Relaxed crystal structures

Y4TeS3 (P63/mmc), relaxed in r2SCAN:
{"group": "P6_3/mmc", "cell": {"a": 3.978, "c": 26.832}, "sites": [["Y", "4e", 0, 0, 0.1724], ["Y", "4f", "1/3", "2/3", 0.0617], ["Te", "2c", "1/3", "2/3", 0.25], ["S", "2a", 0, 0, 0], ["S", "4f", "1/3", "2/3", 0.6169]]}

Er4P3Te (P63/mmc), relaxed in r2SCAN:
{"group": "P6_3/mmc", "cell": {"a": 4.026, "c": 26.709}, "sites": [["Er", "4e", 0, 0, 0.1728], ["Er", "4f", "1/3", "2/3", 0.0576], ["P", "2a", 0, 0, 0], ["P", "4f", "1/3", "2/3", 0.6196], ["Te", "2c", "1/3", "2/3", 0.25]]}

Er4P3I (P63/mmc), relaxed in r2SCAN:
{"group": "P6_3/mmc", "cell": {"a": 4.004, "c": 27.277}, "sites": [["Er", "4e", 0, 0, 0.1663], ["Er", "4f", "1/3", "2/3", 0.0564], ["P", "2a", 0, 0, 0], ["P", "4f", "1/3", "2/3", 0.617], ["I", "2c", "1/3", "2/3", 0.25]]}
